Relaxed structures: I4/mmm Ca2ZnN2(001) on P21/c TaON(100)

2 cells of Ca2ZnN2(001) on 1 of TaON(100), with [110] along [010]; the film is strained by +2.7% and −0.2% in the plane and −0.4% along its normal. The learned potential PET-MAD placed the film on the substrate, for up to three pairs of terminations. DFT then relaxed up to 6 Å on each side of the interface, with the rest of the substrate held and the rest of the film rigid, and the same atoms of each slab alone.

The interface (16 Ca, 32 N, 16 O, 16 Ta and 8 Zn atoms), relaxed in r2SCAN+rVV10:
88
Lattice="5.0313 0 0 0 5.1739 0 0 0 57.6" pbc="T T F"
O 1.169 0.209 6.993
O 1.349 2.797 6.992
Ta 2.158 1.401 8.134
Ta 0.357 3.987 8.138
N 3.767 0.172 8.725
N 3.779 2.757 8.728
N 1.295 0.059 9.479
N 1.22 2.645 9.48
Ta 4.754 1.399 10.094
Ta 2.793 3.986 10.092
O 3.395 2.288 11.22
O 4.152 4.875 11.219
O 0.858 1.373 11.873
O 1.659 3.96 11.872
Ta 2.291 2.242 12.977
Ta 0.225 4.829 12.977
N 3.742 0.995 13.708
N 3.805 3.582 13.708
N 1.29 0.886 14.267
N 1.226 3.473 14.267
Ta 4.807 2.226 14.998
Ta 2.74 4.813 14.998
O 4.168 0.496 16.123
O 3.379 3.083 16.123
O 0.864 2.208 16.741
O 1.652 4.795 16.741
Ta 0.225 0.478 17.865
Ta 2.291 3.065 17.865
N 3.742 1.818 18.596
N 3.805 4.405 18.596
N 1.29 1.709 19.155
N 1.226 4.296 19.155
Ta 2.74 0.463 19.886
Ta 4.807 3.049 19.886
O 4.173 1.324 20.999
O 3.374 3.91 20.999
O 1.631 0.426 21.648
O 0.886 3.013 21.647
Ta 0.262 1.328 22.769
Ta 2.255 3.915 22.769
N 3.813 0.041 23.351
N 3.736 2.628 23.351
N 1.264 0.008 24.181
N 1.254 2.595 24.181
Ta 2.85 1.331 24.692
Ta 4.701 3.918 24.691
O 3.765 0.007 25.882
O 3.785 2.594 25.882
Ca 4.93 1.304 27.67
Ca 2.627 3.891 27.671
N 2.416 1.311 28.105
N 0.109 3.898 28.103
Zn 2.438 1.292 29.901
Zn 0.102 3.879 29.9
N 2.532 1.28 31.726
N 0.019 3.866 31.725
Ca 0.006 1.281 31.898
Ca 2.544 3.868 31.898
Ca 2.533 1.281 34.08
Ca 0.018 3.868 34.08
N 0.018 1.28 34.285
N 2.533 3.867 34.285
Zn 0.017 1.28 36.111
Zn 2.533 3.867 36.111
N 0.018 1.281 37.936
N 2.534 3.868 37.936
Ca 2.534 1.281 38.141
Ca 0.018 3.868 38.141
Ca 0.018 1.281 40.32
Ca 2.533 3.868 40.32
N 2.533 1.28 40.525
N 0.018 3.867 40.525
Zn 2.533 1.28 42.351
Zn 0.017 3.867 42.351
N 2.534 1.281 44.176
N 0.018 3.868 44.176
Ca 0.018 1.281 44.381
Ca 2.534 3.868 44.381
Ca 2.534 1.281 46.536
Ca 0.018 3.868 46.536
N 0.02 1.277 46.736
N 2.536 3.864 46.736
Zn 0.021 1.283 48.556
Zn 2.537 3.87 48.556
N 0.023 1.286 50.38
N 2.538 3.873 50.38
Ca 2.54 1.286 50.608
Ca 0.024 3.873 50.608

The strained slab of I4/mmm Ca2ZnN2(001) alone (16 Ca, 16 N and 8 Zn atoms), relaxed in r2SCAN+rVV10:
40
Lattice="5.0313 0 0 0 5.1739 0 0 0 35.84" pbc="T T F"
Ca 0.031 1.272 6.558
Ca 2.546 3.859 6.558
N 2.546 1.273 6.756
N 0.03 3.86 6.756
Zn 2.546 1.271 8.581
Zn 0.03 3.858 8.581
N 2.546 1.269 10.401
N 0.03 3.856 10.401
Ca 0.03 1.27 10.61
Ca 2.546 3.857 10.61
Ca 2.545 1.27 12.77
Ca 0.03 3.856 12.77
N 0.03 1.269 12.975
N 2.545 3.856 12.975
Zn 0.029 1.269 14.801
Zn 2.545 3.856 14.801
N 0.03 1.27 16.626
N 2.546 3.857 16.626
Ca 2.546 1.27 16.831
Ca 0.03 3.857 16.831
Ca 0.03 1.27 19.01
Ca 2.545 3.856 19.01
N 2.545 1.269 19.215
N 0.03 3.856 19.215
Zn 2.545 1.269 21.04
Zn 0.029 3.856 21.04
N 2.546 1.27 22.866
N 0.03 3.857 22.866
Ca 0.03 1.27 23.071
Ca 2.546 3.857 23.071
Ca 2.546 1.27 25.226
Ca 0.03 3.856 25.226
N 0.032 1.266 25.425
N 2.548 3.853 25.425
Zn 0.033 1.272 27.245
Zn 2.549 3.859 27.245
N 0.035 1.274 29.07
N 2.55 3.861 29.07
Ca 2.552 1.275 29.298
Ca 0.036 3.862 29.298
